Relaxed structures from a DFT study of the reaction SiMe3(NMe2) → SiMe3* + NMe2* (dissociative adsorption) on bare monoclinic ZrO2(-111)

They can include metastable forms and reference structures, such as a clean host or a free molecule. Learned potentials proposed many of the starting structures, and made any amorphous part.

A slab (C5H15NO72SiZr36), relaxed in r2SCAN+rVV10 with the first 36 atoms held:
130
Lattice="11.9703 0 0 -4.9808 11.1149 0 0 0 27.5" pbc="T T F"
O 8.003 3.232 6
O 2.352 6.937 6
O -3.298 10.642 6
O 10.682 0.442 6.446
O 5.032 4.147 6.446
O -0.619 7.852 6.446
O 4.436 0.532 6.537
O -1.214 4.237 6.537
O 5.106 7.942 6.537
O 8.232 0.659 6.926
Zr 9.528 2.347 6.899
O 2.582 4.364 6.926
Zr 3.877 6.052 6.899
O -3.069 8.069 6.926
Zr -1.773 9.757 6.899
O 1.8 2.027 7.142
O 8.12 5.732 7.142
O 2.47 9.437 7.142
Zr 3.832 2.599 7.155
Zr -1.819 6.304 7.155
Zr 4.501 10.009 7.155
Zr 6.307 0.128 7.431
Zr 0.589 0.353 7.428
Zr 0.657 3.833 7.431
Zr 6.909 4.058 7.428
Zr 6.976 7.538 7.431
Zr 1.258 7.762 7.428
O 5.876 2.143 7.948
O 0.226 5.848 7.948
O 6.546 9.553 7.948
O -0.562 2.257 8.149
O 5.758 5.962 8.149
O 0.108 9.667 8.149
O 8.593 3.098 8.498
O 2.943 6.803 8.498
O -2.708 10.508 8.498
O 3.777 2.949 9.138
O -1.881 6.672 9.138
O 4.445 10.37 9.136
O 6.693 0.213 9.516
O 1.046 3.923 9.506
O 7.369 7.624 9.516
O 0.234 0.302 9.737
O 6.566 4.012 9.738
O 0.916 7.726 9.742
Zr 5.542 2.062 10.048
Zr -0.113 5.78 10.032
Zr 6.231 9.474 10.06
O 4.252 0.469 10.232
O -1.404 4.179 10.178
O 4.926 7.877 10.185
Zr -0.276 2.295 10.281
Zr 6.049 5.999 10.289
Zr 0.376 9.722 10.336
Zr 8.619 3.617 10.518
Zr 2.975 7.303 10.491
Zr -2.705 10.997 10.522
O 9.745 1.722 10.618
O 4.095 5.426 10.6
O -1.561 9.135 10.596
Zr 8.458 0.137 10.742
Zr 2.8 3.833 10.748
Zr -2.867 7.562 10.793
O 1.777 1.89 11.06
O 8.102 5.601 11.083
O 2.449 9.296 11.084
O 7.294 1.979 11.297
O 1.657 5.692 11.286
O -3.999 9.401 11.312
O -1.088 6.638 11.639
O 4.579 2.947 11.662
O 5.199 10.31 11.658
O -0.242 2.858 12.281
O 6.075 6.522 12.314
O 0.449 10.208 12.392
O 3.281 7.368 12.627
O 8.895 3.639 12.653
O -2.361 11.074 12.659
O 2.482 3.763 12.841
O 8.115 0.046 12.854
O -3.208 7.459 12.896
Zr 1.42 1.856 13.33
Zr 2.164 9.193 13.259
Zr 7.661 2.05 13.373
Zr 7.781 5.549 13.376
Zr 2.07 5.768 13.367
O 0.18 0.208 13.46
Zr -3.562 9.509 13.54
Zr 4.532 3.302 13.637
Zr -1.084 6.962 13.6
Zr 5.19 10.729 13.625
O 6.547 3.868 13.666
O 0.978 7.569 13.713
O 5.753 1.502 13.946
Zr -1.195 3.555 13.892
O 0.159 5.217 13.87
Zr 5.169 7.271 13.915
O -1.43 8.945 13.906
O 6.437 8.995 13.972
Zr -0.697 10.962 13.976
O 9.549 1.664 14.261
O 3.308 1.788 14.325
O 3.929 5.383 14.267
O 3.956 9.152 14.347
O -2.321 5.428 14.365
O 0.324 2.656 14.779
O 6.681 6.378 14.816
O 1.096 10.077 14.958
H -3.433 8.309 15.544
N -2.713 10.385 15.47
H 1.774 1.271 15.974
C -2.842 9.067 16.118
C 1.606 0.26 16.328
H -1.881 8.586 16.317
H 0.518 0.108 16.389
H 8.125 0.766 16.471
H 2.405 7.74 16.59
Si 1.461 10.03 16.572
H 3.924 10.304 16.637
H 0.664 7.695 16.886
C 3.068 10.903 16.954
H 4.923 0.81 17.119
C 1.583 8.244 17.108
H -3.401 9.149 17.053
H 2.003 0.21 17.35
H -0.871 10.385 17.387
C 0.084 10.902 17.485
H 3.155 11.067 18.032
H 1.773 8.158 18.181
H 0.314 10.971 18.551
